Relaxed crystal structures

Ca2Ga2GeO7 (P21), relaxed in HSE06:
{"group": "P2_1", "cell": {"a": 5.206, "b": 7.905, "c": 7.926, "beta": 91.49}, "sites": [["Ca", "2a", 0.0075, 0, 0.3913], ["Ca", "2a", 0.028, 0.3203, 0.0716], ["Ga", "2a", 0.4693, 0.5257, 0.8959], ["Ga", "2a", 0.4995, 0.6691, 0.2556], ["Ge", "2a", 0.4515, 0.8138, 0.6073], ["O", "2a", 0.1884, 0.0265, 0.1101], ["O", "2a", 0.2193, 0.309, 0.3902], ["O", "2a", 0.2914, 0.3354, 0.822], ["O", "2a", 0.3026, 0.5675, 0.0929], ["O", "2a", 0.2868, 0.7526, 0.4189], ["O", "2a", 0.3009, 0.0108, 0.6328], ["O", "2a", 0.3025, 0.687, 0.7591]]}

SrGa4O7 (C2/c), relaxed in HSE06:
{"group": "C2/c", "cell": {"a": 13.505, "b": 9.237, "c": 5.718, "beta": 105.73}, "sites": [["Sr", "4e", 0, 0.1886, 0.25], ["Ga", "8f", 0.1196, 0.439, 0.7582], ["Ga", "8f", 0.1679, 0.0874, 0.7991], ["O", "4e", 0, 0.4667, 0.25], ["O", "8f", 0.1166, 0.0468, 0.057], ["O", "8f", 0.12, 0.2564, 0.6487], ["O", "8f", 0.1894, 0.4399, 0.0923]]}

SrGa2B2O7 (Cmcm), relaxed in HSE06:
{"group": "Cmcm", "cell": {"a": 11.751, "b": 8.361, "c": 5.743}, "sites": [["Sr", "4c", 0, 0.1829, 0.25], ["Ga", "8g", 0.2088, 0.9158, 0.25], ["B", "8g", 0.1091, 0.5949, 0.25], ["O", "4c", 0, 0.6594, 0.25], ["O", "8e", 0.1304, 0, 0], ["O", "8g", 0.1313, 0.4346, 0.25], ["O", "8g", 0.198, 0.6965, 0.25]]}

SrGa2B2O7 (R-3c), relaxed in HSE06:
{"group": "R-3c", "cell": {"a": 4.953, "c": 49.785}, "sites": [["Sr", "6b", 0, 0, 0], ["Ga", "12c", 0, 0, 0.215], ["B", "12c", 0, 0, 0.1331], ["O", "6a", 0, 0, 0.25], ["O", "36f", 0.0387, 0.4129, 0.0323]]}

La2BeGa2O7 (P-421m), relaxed in HSE06:
{"group": "P-42_1m", "cell": {"a": 7.773, "c": 5.255}, "sites": [["La", "4e", 0.1672, 0.6672, 0.4841], ["Be", "2a", 0, 0, 0], ["Ga", "4e", 0.3498, 0.8498, 0.0298], ["O", "2c", 0, 0.5, 0.8109], ["O", "4e", 0.3651, 0.8651, 0.6846], ["O", "8f", 0.0915, 0.1466, 0.8124]]}

BaGa2B2O7 (Cmcm), relaxed in HSE06:
{"group": "Cmcm", "cell": {"a": 11.779, "b": 8.696, "c": 5.847}, "sites": [["Ba", "4c", 0, 0.1939, 0.25], ["Ga", "8g", 0.2083, 0.9193, 0.25], ["B", "8g", 0.1109, 0.6051, 0.25], ["O", "4c", 0, 0.6627, 0.25], ["O", "8e", 0.1343, 0, 0], ["O", "8g", 0.1346, 0.4515, 0.25], ["O", "8g", 0.1967, 0.7079, 0.25]]}

SrSmGa3O7 (Cmm2), relaxed in HSE06:
{"group": "Cmm2", "cell": {"a": 11.21, "b": 11.386, "c": 5.285}, "sites": [["Sr", "4e", 0, 0.1616, 0], ["Sm", "4d", 0.3396, 0, 0.0272], ["Ga", "4c", 0.25, 0.25, 0.506], ["Ga", "4d", 0.1481, 0, 0.476], ["Ga", "4e", 0, 0.3592, 0.5465], ["O", "2a", 0, 0, 0.3339], ["O", "2b", 0, 0.5, 0.7229], ["O", "4d", 0.1561, 0, 0.8147], ["O", "4e", 0, 0.3736, 0.2057], ["O", "8f", 0.126, 0.2902, 0.7119], ["O", "8f", 0.2217, 0.1221, 0.3]]}
